Relaxed crystal structures

Sc3Ti3N5 (C2/m), relaxed in r2SCAN:
{"group": "C2/m", "cell": {"a": 5.344, "b": 9.255, "c": 10.25, "beta": 100}, "sites": [["N", "2a", 0, 0, 0], ["Ti", "4i", 0.3535, 0, 0.1238], ["Ti", "8j", 0.3855, 0.344, 0.1239], ["N", "4i", 0.7451, 0, 0.236], ["N", "8j", 0.7458, 0.3331, 0.2361], ["Sc", "4i", 0.1257, 0, 0.3751], ["Sc", "8j", 0.1232, 0.3331, 0.3698], ["N", "2d", 0, 0.5, 0.5], ["N", "4h", 0, 0.1666, 0.5]]}

Sc3Ti3N5 (C2/m), relaxed in PBEsol:
{"group": "C2/m", "cell": {"a": 5.306, "b": 9.189, "c": 10.182, "beta": 99.99}, "sites": [["N", "2a", 0, 0, 0], ["Ti", "4i", 0.3539, 0, 0.1244], ["Ti", "8j", 0.3857, 0.3439, 0.1244], ["N", "4i", 0.7449, 0, 0.2356], ["N", "8j", 0.7456, 0.333, 0.2356], ["Sc", "4i", 0.1256, 0, 0.3753], ["Sc", "8j", 0.1233, 0.3331, 0.37], ["N", "2d", 0, 0.5, 0.5], ["N", "4h", 0, 0.1667, 0.5]]}

CaTiN2 (P4/nmm), relaxed in r2SCAN:
{"group": "P4/nmm", "origin": 2, "cell": {"a": 3.779, "c": 7.528}, "sites": [["Ca", "2c", 0.25, 0.25, 0.8501], ["Ti", "2c", 0.25, 0.25, 0.4076], ["N", "2c", 0.25, 0.25, 0.1638], ["N", "2b", 0.75, 0.25, 0.5]]}

Hf3Ti3N5 (C2/m), relaxed in r2SCAN:
{"group": "C2/m", "cell": {"a": 5.407, "b": 9.36, "c": 10.228, "beta": 100.2}, "sites": [["N", "2a", 0, 0, 0], ["Ti", "4i", 0.3581, 0, 0.1238], ["Ti", "8j", 0.3828, 0.3419, 0.1241], ["N", "4i", 0.7431, 0, 0.2366], ["N", "8j", 0.7469, 0.3321, 0.2372], ["Hf", "4i", 0.1219, 0, 0.3661], ["Hf", "8j", 0.1212, 0.3335, 0.3631], ["N", "2d", 0, 0.5, 0.5], ["N", "4h", 0, 0.1673, 0.5]]}

Hf8ON7 (Fm-3m), relaxed in r2SCAN:
{"group": "Fm-3m", "cell": {"a": 9.062}, "sites": [["O", "4a", 0, 0, 0], ["N", "4b", 0.5, 0.5, 0.5], ["N", "24d", 0, 0.25, 0.25], ["Hf", "8c", 0.25, 0.25, 0.25], ["Hf", "24e", 0.2595, 0, 0]]}

Sc3Ti3N5 (P21/c), relaxed in r2SCAN:
{"group": "P2_1/a", "cell": {"a": 5.371, "b": 6.162, "c": 15.101, "beta": 88.9}, "sites": [["Ti", "4e", 0.779, 0.1288, 0.0037], ["N", "4e", 0.0976, 0.1252, 0.0787], ["Ti", "4e", 0.4152, 0.1374, 0.1579], ["Ti", "4e", 0.4468, 0.6118, 0.1641], ["N", "4e", 0.7651, 0.1233, 0.2378], ["N", "4e", 0.7637, 0.6281, 0.2357], ["Sc", "4e", 0.0934, 0.1261, 0.3286], ["Sc", "4e", 0.0927, 0.6237, 0.3265], ["N", "4e", 0.4211, 0.125, 0.4126], ["N", "4e", 0.4217, 0.6251, 0.4126], ["Sc", "4e", 0.7503, 0.125, 0.5005]]}

Sc3Ti3N5 (Pmmm), relaxed in r2SCAN:
{"group": "Pmmm", "cell": {"a": 3.087, "b": 4.336, "c": 9.309}, "sites": [["Ti", "1a", 0, 0, 0], ["Ti", "2t", 0.5, 0.5, 0.1722], ["N", "2s", 0.5, 0, 0.1573], ["Sc", "2q", 0, 0, 0.329], ["N", "2r", 0, 0.5, 0.3203], ["Sc", "1h", 0.5, 0.5, 0.5], ["N", "1d", 0.5, 0, 0.5]]}

Sc3Ti3N5 (R3m), relaxed in r2SCAN:
{"group": "R3m", "cell": {"a": 3.085, "c": 45.049}, "sites": [["Ti", "3a", 0, 0, 0], ["N", "3a", 0, 0, 0.358], ["Sc", "3a", 0, 0, 0.7217], ["N", "3a", 0, 0, 0.0842], ["Sc", "3a", 0, 0, 0.4459], ["N", "3a", 0, 0, 0.8096], ["Ti", "3a", 0, 0, 0.1693], ["N", "3a", 0, 0, 0.5287], ["Sc", "3a", 0, 0, 0.8916], ["N", "3a", 0, 0, 0.2551], ["Ti", "3a", 0, 0, 0.613]]}

Sc6Ti6ON10 (C2/m), relaxed in r2SCAN:
{"group": "C2/m", "cell": {"a": 5.336, "b": 9.237, "c": 10.234, "beta": 99.98}, "sites": [["N", "4g", 0, 0.3332, 0], ["Ti", "4i", 0.3967, 0, 0.1225], ["Ti", "8j", 0.3618, 0.3217, 0.1216], ["N", "4i", 0.7451, 0, 0.2385], ["N", "8j", 0.7464, 0.3335, 0.2386], ["Sc", "4i", 0.1154, 0, 0.3634], ["Sc", "8j", 0.126, 0.3311, 0.3705], ["O", "2d", 0, 0.5, 0.5], ["N", "4h", 0, 0.1666, 0.5]]}
